Relaxed point defects in SnMgGa3P5 (C2221)

Each is one defect in a periodic cell, named by the atoms that it adds and removes. Nearby atoms may have rearranged, and its site needn't be the most stable one. Unless it was free, the lattice is the bulk crystal's, which may come from another functional.

Sn in place of one Ga atom (Ga53Mg18P90Sn19, charge +1), relaxed in r2SCAN:
180
Lattice="14.0826 8.4067 0 14.0826 -8.4067 0 0 0 -16.7338" pbc="T T T"
Mg 12.612 -5.561 -16.706
Ga 21.066 -2.836 -16.709
P 8.372 -1.388 -15.36
P 8.375 4.205 -15.356
P 14.091 -6.989 -15.338
P 11.037 -4.221 -15.34
P 17.131 -4.229 -15.34
P 25.209 -1.509 -15.258
P 3.048 -1.425 -15.332
P 14.084 -1.38 -15.34
P 19.784 -1.392 -15.316
P 5.707 1.411 -15.319
P 11.036 1.372 -15.343
P 17.134 1.372 -15.334
P 22.389 1.483 -15.284
P 14.094 4.21 -15.328
P 19.784 4.222 -15.315
Ga 9.72 -5.56 -13.906
Mg 15.604 -5.599 -13.939
Ga 7.066 -2.794 -13.944
Sn 12.569 -2.792 -13.935
Ga 18.434 -2.81 -13.935
Ga 4.361 0.001 -13.939
Ga 9.695 0.001 -13.945
Mg 15.599 -0.002 -13.943
Ga 21.117 -0.023 -13.906
Sn 26.695 0.024 -13.893
Ga 7.064 2.792 -13.938
Sn 12.565 2.793 -13.941
Ga 18.437 2.803 -13.942
Ga 9.673 5.566 -13.902
Mg 15.603 5.603 -13.942
P 14.083 -4.223 -12.552
P 19.793 -4.217 -12.571
P 5.708 -1.412 -12.568
P 17.13 -1.376 -12.55
P 3.05 1.429 -12.551
P 19.781 1.393 -12.559
P 8.368 -4.199 -12.516
P 11.031 -1.37 -12.545
P 22.455 -1.416 -12.516
P 8.375 1.386 -12.528
P 14.086 1.377 -12.548
P 25.118 1.43 -12.538
P 11.04 4.217 -12.531
P 17.131 4.228 -12.549
P 14.103 6.98 -12.526
Ga 18.47 -5.604 -11.152
Sn 15.603 -2.804 -11.154
Ga 7.014 0 -11.153
Mg 12.571 -0.002 -11.154
Sn 15.604 2.799 -11.153
Ga 18.471 5.603 -11.153
Mg 12.575 -5.596 -11.146
Ga 9.725 -2.791 -11.145
Ga 21.089 -2.81 -11.144
Sn 1.538 0.004 -11.138
Ga 18.46 -0.003 -11.147
Ga 23.807 -0.001 -11.143
Ga 9.721 2.791 -11.146
Ga 21.096 2.804 -11.149
Mg 12.572 5.601 -11.146
P 14.084 -6.988 -9.759
P 11.034 -4.227 -9.763
P 17.131 -4.23 -9.759
P 8.371 -1.385 -9.777
P 14.083 -1.384 -9.762
P 25.119 -1.43 -9.763
P 11.036 1.369 -9.763
P 17.129 1.375 -9.752
P 22.457 1.415 -9.781
P 8.375 4.213 -9.78
P 14.085 4.218 -9.759
P 3.056 -1.432 -9.748
P 19.789 -1.388 -9.738
P 5.71 1.413 -9.741
P 19.791 4.214 -9.738
Ga 9.697 -5.601 -8.368
Mg 15.597 -5.602 -8.368
Ga 7.068 -2.8 -8.367
Sn 12.563 -2.798 -8.366
Ga 18.441 -2.805 -8.366
Ga 4.368 -0.001 -8.366
Ga 9.697 0.001 -8.367
Mg 15.593 0 -8.367
Ga 21.152 0 -8.368
Sn 26.647 0.001 -8.367
Ga 7.067 2.801 -8.368
Sn 12.563 2.8 -8.367
Ga 18.441 2.803 -8.365
Ga 9.697 5.602 -8.367
Mg 15.597 5.601 -8.366
P 8.376 -4.212 -6.954
P 14.085 -4.219 -6.976
P 19.793 -4.214 -6.995
P 5.712 -1.412 -6.991
P 11.035 -1.368 -6.97
P 17.129 -1.375 -6.98
P 22.457 -1.413 -6.953
P 3.056 1.431 -6.984
P 8.371 1.387 -6.957
P 14.083 1.384 -6.972
P 19.791 1.388 -6.996
P 25.118 1.431 -6.971
P 11.034 4.228 -6.971
P 17.131 4.23 -6.974
P 14.084 6.988 -6.975
Mg 12.572 -5.601 -5.589
Ga 18.471 -5.603 -5.581
Ga 9.721 -2.791 -5.587
Sn 15.604 -2.801 -5.582
Ga 21.096 -2.803 -5.584
Sn 1.538 -0.005 -5.596
Ga 7.014 0.002 -5.579
Mg 12.572 0.002 -5.58
Ga 18.46 0.004 -5.587
Ga 23.807 0.002 -5.59
Ga 9.725 2.792 -5.589
Sn 15.602 2.803 -5.581
Ga 21.088 2.812 -5.589
Mg 12.576 5.597 -5.588
Ga 18.47 5.606 -5.581
P 14.103 -6.98 -4.208
P 11.041 -4.217 -4.202
P 17.131 -4.23 -4.184
P 3.05 -1.429 -4.182
P 8.375 -1.385 -4.206
P 14.086 -1.377 -4.186
P 19.779 -1.392 -4.174
P 25.119 -1.429 -4.196
P 5.706 1.412 -4.165
P 11.032 1.372 -4.189
P 17.129 1.375 -4.183
P 22.454 1.418 -4.218
P 8.369 4.2 -4.218
P 14.083 4.223 -4.182
P 19.791 4.218 -4.163
Ga 9.673 -5.564 -2.831
Mg 15.603 -5.604 -2.791
Ga 7.063 -2.791 -2.797
Sn 12.565 -2.792 -2.793
Ga 18.436 -2.804 -2.791
Ga 4.361 -0.002 -2.792
Ga 9.696 0.001 -2.789
Mg 15.599 0.002 -2.79
Ga 21.118 0.023 -2.829
Sn 26.695 -0.023 -2.84
Ga 7.067 2.794 -2.791
Sn 12.569 2.793 -2.798
Ga 18.434 2.809 -2.798
Ga 9.719 5.562 -2.829
Mg 15.603 5.599 -2.794
P 22.388 -1.483 -1.45
P 25.208 1.511 -1.475
P 8.374 -4.204 -1.377
P 14.094 -4.21 -1.407
P 19.784 -4.223 -1.419
P 5.708 -1.411 -1.414
P 11.036 -1.372 -1.391
P 17.135 -1.372 -1.399
P 3.048 1.426 -1.4
P 8.372 1.389 -1.374
P 14.084 1.381 -1.395
P 19.785 1.393 -1.419
P 11.035 4.222 -1.393
P 17.131 4.229 -1.393
P 14.091 6.99 -1.395
Ga 18.465 -5.611 0.002
Ga 9.724 -2.791 0.001
Sn 15.608 -2.796 0
Sn 1.533 0 0
Ga 7.013 0.001 0
Mg 12.572 0 0
Ga 18.465 0.001 0
Sn 23.829 0 0
Ga 9.724 2.792 -0.001
Sn 15.608 2.794 -0.001
Ga 21.067 2.836 -0.024
Mg 12.611 5.562 -0.028
Ga 18.464 5.612 -0.001

Mg in place of one Ga atom (Ga53Mg19P90Sn18, charge -1), relaxed in r2SCAN:
180
Lattice="14.0826 8.4067 0 14.0826 -8.4067 0 0 0 -16.7338" pbc="T T T"
Sn 15.616 2.787 -16.73
Ga 21.101 2.812 -16.703
Mg 12.583 5.594 -16.725
Ga 18.458 5.613 -16.73
P 8.376 -1.385 -15.361
P 8.378 4.219 -15.355
P 14.064 -6.997 -15.321
P 11.032 -4.234 -15.338
P 17.128 -4.23 -15.333
P 3.032 -1.42 -15.34
P 14.087 -1.38 -15.335
P 19.811 -1.394 -15.321
P 5.703 1.413 -15.317
P 11.038 1.375 -15.345
P 17.146 1.363 -15.338
P 22.424 1.471 -15.304
P 14.101 4.207 -15.342
P 19.775 4.236 -15.316
P 25.194 -1.516 -15.249
Ga 18.454 -2.798 -13.953
Ga 7.072 2.807 -13.95
Ga 9.667 -5.588 -13.928
Mg 15.59 -5.612 -13.949
Ga 7.067 -2.797 -13.944
Sn 12.558 -2.804 -13.95
Ga 4.352 0 -13.947
Ga 9.699 0.003 -13.946
Mg 15.605 0 -13.945
Ga 21.151 0.031 -13.943
Sn 26.648 -0.034 -13.91
Sn 12.561 2.808 -13.942
Ga 18.445 2.802 -13.942
Ga 9.724 5.583 -13.914
Mg 15.593 5.607 -13.941
P 14.081 -4.223 -12.552
P 19.795 -4.213 -12.571
P 5.702 -1.41 -12.572
P 17.135 -1.378 -12.552
P 14.088 1.382 -12.555
P 19.778 1.391 -12.551
P 17.129 4.23 -12.551
P 8.368 -4.193 -12.505
P 11.035 -1.37 -12.545
P 22.457 -1.409 -12.531
P 3.048 1.431 -12.548
P 8.37 1.386 -12.53
P 25.115 1.434 -12.542
P 11.033 4.197 -12.507
P 14.115 6.989 -12.512
Mg 12.569 -5.609 -11.157
Ga 18.473 -5.6 -11.159
Sn 15.603 -2.804 -11.163
Ga 21.105 -2.795 -11.161
Ga 7.012 -0.001 -11.159
Mg 12.573 0.002 -11.161
Ga 23.806 0.003 -11.161
Sn 15.603 2.8 -11.157
Mg 12.574 5.603 -11.153
Ga 18.468 5.604 -11.155
Ga 9.719 -2.792 -11.149
Sn 1.535 0.003 -11.134
Ga 18.462 0.004 -11.148
Ga 9.722 2.781 -11.142
Ga 21.095 2.804 -11.148
P 14.085 -6.982 -9.752
P 11.037 -4.226 -9.767
P 17.13 -4.23 -9.76
P 8.372 -1.384 -9.778
P 14.08 -1.384 -9.767
P 25.118 -1.428 -9.764
P 11.036 1.361 -9.757
P 22.458 1.412 -9.777
P 8.373 4.211 -9.781
P 14.084 4.216 -9.758
P 3.06 -1.427 -9.746
P 19.789 -1.391 -9.741
P 5.713 1.414 -9.745
P 17.12 1.374 -9.748
P 19.786 4.216 -9.735
Ga 9.697 -5.601 -8.366
Mg 15.6 -5.602 -8.364
Ga 7.069 -2.803 -8.366
Sn 12.561 -2.8 -8.367
Ga 18.44 -2.802 -8.369
Ga 4.375 0 -8.367
Ga 9.692 0 -8.367
Mg 15.585 -0.001 -8.366
Ga 21.149 0 -8.367
Sn 26.644 0 -8.367
Ga 7.069 2.802 -8.368
Sn 12.561 2.799 -8.365
Ga 18.44 2.8 -8.364
Ga 9.698 5.602 -8.368
Mg 15.599 5.601 -8.369
P 8.373 -4.211 -6.951
P 14.084 -4.218 -6.976
P 19.787 -4.217 -6.999
P 5.713 -1.414 -6.989
P 11.035 -1.361 -6.976
P 17.121 -1.376 -6.984
P 22.458 -1.412 -6.957
P 3.061 1.426 -6.987
P 8.372 1.384 -6.956
P 14.081 1.383 -6.966
P 19.79 1.391 -6.993
P 25.117 1.429 -6.97
P 11.036 4.226 -6.966
P 17.13 4.229 -6.972
P 14.085 6.981 -6.982
Mg 12.574 -5.604 -5.581
Ga 18.468 -5.604 -5.579
Ga 9.722 -2.781 -5.591
Sn 15.603 -2.802 -5.576
Ga 21.095 -2.804 -5.586
Sn 1.535 -0.005 -5.6
Ga 7.012 0.002 -5.574
Mg 12.573 -0.004 -5.573
Ga 18.462 -0.004 -5.586
Ga 23.806 -0.003 -5.573
Ga 9.719 2.792 -5.584
Sn 15.603 2.803 -5.571
Ga 21.104 2.796 -5.572
Mg 12.569 5.609 -5.577
Ga 18.473 5.6 -5.575
P 14.115 -6.991 -4.222
P 11.034 -4.197 -4.226
P 17.128 -4.232 -4.181
P 3.048 -1.432 -4.184
P 8.37 -1.385 -4.204
P 14.087 -1.383 -4.178
P 19.777 -1.392 -4.183
P 25.115 -1.434 -4.191
P 5.701 1.409 -4.162
P 11.036 1.371 -4.189
P 17.136 1.377 -4.18
P 22.457 1.41 -4.202
P 8.367 4.194 -4.228
P 14.08 4.222 -4.182
P 19.794 4.212 -4.162
Ga 9.724 -5.582 -2.82
Mg 15.593 -5.609 -2.792
Ga 7.072 -2.807 -2.784
Sn 12.561 -2.808 -2.79
Ga 18.445 -2.804 -2.789
Ga 4.352 -0.002 -2.785
Ga 9.698 -0.001 -2.789
Mg 15.606 -0.001 -2.789
Ga 21.151 -0.031 -2.793
Sn 26.649 0.033 -2.822
Ga 7.067 2.797 -2.791
Sn 12.558 2.804 -2.783
Ga 18.454 2.797 -2.779
Ga 9.666 5.59 -2.806
Mg 15.59 5.61 -2.784
P 25.194 1.516 -1.485
P 8.378 -4.219 -1.378
P 14.102 -4.208 -1.391
P 19.776 -4.237 -1.417
P 22.424 -1.47 -1.429
P 5.705 -1.413 -1.416
P 11.037 -1.374 -1.389
P 17.146 -1.364 -1.395
P 3.032 1.418 -1.392
P 8.375 1.386 -1.372
P 14.088 1.379 -1.399
P 19.812 1.393 -1.413
P 11.031 4.234 -1.396
P 17.129 4.229 -1.399
P 14.065 6.996 -1.411
Mg 12.583 -5.595 -0.009
Ga 18.457 -5.613 -0.003
Ga 9.722 -2.809 -0.002
Sn 15.616 -2.789 -0.004
Ga 21.102 -2.812 -0.03
Sn 1.49 -0.001 0.001
Ga 7.01 0 0.001
Mg 12.575 0 0
Ga 18.499 0 0
Mg 23.862 0.001 0
Ga 9.722 2.809 0.001

Ga in place of one Sn atom (Ga55Mg18P90Sn17, charge -1), relaxed in r2SCAN:
180
Lattice="14.0826 8.4067 0 14.0826 -8.4067 0 0 0 -16.7338" pbc="T T T"
Mg 12.616 -5.645 -16.704
Ga 21.093 2.811 -16.731
Ga 18.435 5.643 -16.713
P 14.169 -7.068 -15.422
P 11.049 -4.241 -15.354
P 2.979 -1.359 -15.415
P 8.377 -1.392 -15.362
P 22.457 1.415 -15.363
P 8.375 4.216 -15.356
P 17.13 -4.238 -15.335
P 14.085 -1.386 -15.34
P 19.792 -1.392 -15.318
P 25.133 -1.429 -15.349
P 5.701 1.409 -15.321
P 11.035 1.374 -15.344
P 17.128 1.376 -15.338
P 14.083 4.23 -15.335
P 19.78 4.225 -15.324
Mg 15.574 -5.645 -13.986
Ga 18.44 -2.812 -13.952
Ga 4.319 -0.026 -13.989
Sn 26.699 0.022 -13.998
Ga 7.061 2.795 -13.954
Sn 12.566 2.807 -13.953
Ga 9.708 5.613 -13.954
Mg 15.619 5.647 -13.981
Ga 9.708 -5.608 -13.949
Ga 7.063 -2.803 -13.948
Sn 12.565 -2.809 -13.949
Ga 9.696 -0.001 -13.946
Mg 15.598 -0.002 -13.947
Ga 21.154 0.001 -13.949
Ga 18.442 2.808 -13.948
P 14.091 -4.233 -12.565
P 19.793 -4.216 -12.571
P 5.697 -1.409 -12.585
P 17.134 -1.378 -12.555
P 3.046 1.427 -12.564
P 14.082 1.382 -12.553
P 19.792 1.391 -12.574
P 25.139 1.418 -12.57
P 17.125 4.24 -12.565
P 14.083 6.984 -12.555
P 8.376 -4.217 -12.536
P 11.037 -1.377 -12.549
P 22.461 -1.412 -12.532
P 8.372 1.389 -12.531
P 11.035 4.23 -12.548
Mg 12.573 -5.611 -11.166
Ga 18.464 -5.612 -11.164
Ga 9.722 -2.804 -11.159
Sn 15.604 -2.812 -11.166
Ga 21.099 -2.802 -11.158
Sn 1.521 -0.002 -11.171
Ga 7.004 -0.004 -11.165
Mg 12.572 -0.003 -11.157
Ga 18.47 0.001 -11.158
Ga 23.823 0.004 -11.171
Ga 9.723 2.802 -11.158
Sn 15.604 2.809 -11.167
Ga 21.1 2.803 -11.159
Mg 12.573 5.61 -11.163
Ga 18.468 5.608 -11.162
P 14.085 -6.99 -9.763
P 11.039 -4.233 -9.77
P 17.132 -4.233 -9.759
P 3.047 -1.426 -9.76
P 8.371 -1.388 -9.786
P 14.087 -1.387 -9.764
P 25.12 -1.428 -9.766
P 11.036 1.373 -9.765
P 17.128 1.378 -9.762
P 22.464 1.411 -9.789
P 8.376 4.216 -9.78
P 14.083 4.223 -9.763
P 19.793 -1.39 -9.739
P 5.708 1.413 -9.742
P 19.791 4.215 -9.743
Ga 9.7 -5.606 -8.369
Mg 15.598 -5.609 -8.366
Ga 7.068 -2.801 -8.368
Sn 12.564 -2.804 -8.368
Ga 18.442 -2.805 -8.365
Ga 4.358 -0.001 -8.366
Ga 9.693 0.001 -8.367
Mg 15.598 0 -8.366
Ga 21.16 0 -8.368
Sn 26.649 0 -8.366
Ga 7.068 2.801 -8.367
Sn 12.564 2.805 -8.366
Ga 18.442 2.803 -8.367
Ga 9.7 5.608 -8.365
Mg 15.597 5.608 -8.367
P 8.376 -4.215 -6.954
P 14.082 -4.224 -6.971
P 19.792 -4.216 -6.99
P 5.709 -1.413 -6.992
P 11.036 -1.373 -6.969
P 17.129 -1.378 -6.971
P 3.047 1.425 -6.973
P 14.087 1.387 -6.97
P 19.794 1.389 -6.995
P 25.12 1.428 -6.968
P 11.038 4.234 -6.964
P 17.132 4.232 -6.974
P 14.085 6.989 -6.971
P 22.464 -1.41 -6.944
P 8.371 1.389 -6.947
Mg 12.573 -5.61 -5.571
Ga 18.467 -5.607 -5.57
Ga 9.723 -2.801 -5.575
Sn 15.604 -2.811 -5.568
Ga 21.099 -2.802 -5.574
Sn 1.521 0 -5.563
Ga 7.004 0.004 -5.568
Mg 12.572 0.002 -5.577
Ga 18.47 0 -5.576
Ga 23.822 -0.003 -5.562
Ga 9.722 2.805 -5.575
Sn 15.604 2.81 -5.569
Ga 21.099 2.802 -5.575
Mg 12.574 5.611 -5.567
Ga 18.463 5.613 -5.569
P 14.083 -6.985 -4.179
P 11.036 -4.229 -4.186
P 17.124 -4.24 -4.167
P 3.045 -1.428 -4.168
P 8.372 -1.389 -4.202
P 14.082 -1.382 -4.181
P 19.79 -1.391 -4.159
P 25.14 -1.418 -4.164
P 11.038 1.378 -4.186
P 17.134 1.378 -4.178
P 22.461 1.414 -4.201
P 8.377 4.218 -4.199
P 14.092 4.233 -4.169
P 19.792 4.216 -4.163
P 5.695 1.408 -4.148
Ga 9.709 -5.612 -2.78
Mg 15.619 -5.649 -2.752
Ga 7.06 -2.795 -2.78
Sn 12.566 -2.806 -2.781
Ga 18.442 -2.81 -2.783
Ga 9.696 0.003 -2.788
Mg 15.598 0.001 -2.786
Ga 21.154 0 -2.787
Ga 7.063 2.802 -2.787
Sn 12.565 2.81 -2.785
Ga 18.44 2.81 -2.78
Ga 9.708 5.61 -2.785
Ga 4.319 0.024 -2.742
Sn 26.699 -0.022 -2.736
Mg 15.573 5.644 -2.746
P 8.374 -4.215 -1.378
P 14.083 -4.23 -1.399
P 19.783 -4.225 -1.409
P 5.702 -1.408 -1.412
P 11.035 -1.372 -1.391
P 17.129 -1.376 -1.395
P 22.457 -1.414 -1.371
P 8.377 1.393 -1.372
P 14.085 1.385 -1.394
P 19.793 1.391 -1.415
P 25.133 1.43 -1.384
P 11.048 4.242 -1.38
P 17.13 4.237 -1.398
P 2.979 1.358 -1.318
P 14.169 7.068 -1.312
Ga 18.435 -5.642 -0.021
Ga 9.727 -2.809 0
Sn 15.604 -2.815 0
Ga 21.094 -2.81 -0.002
Ga 1.541 -0.001 0.001
Ga 7.01 0.001 0.001
Mg 12.574 0 0
Ga 18.469 0 0.001
Ga 23.818 0 0
Ga 9.727 2.81 -0.001
Sn 15.603 2.814 -0.001
Mg 12.616 5.645 -0.03
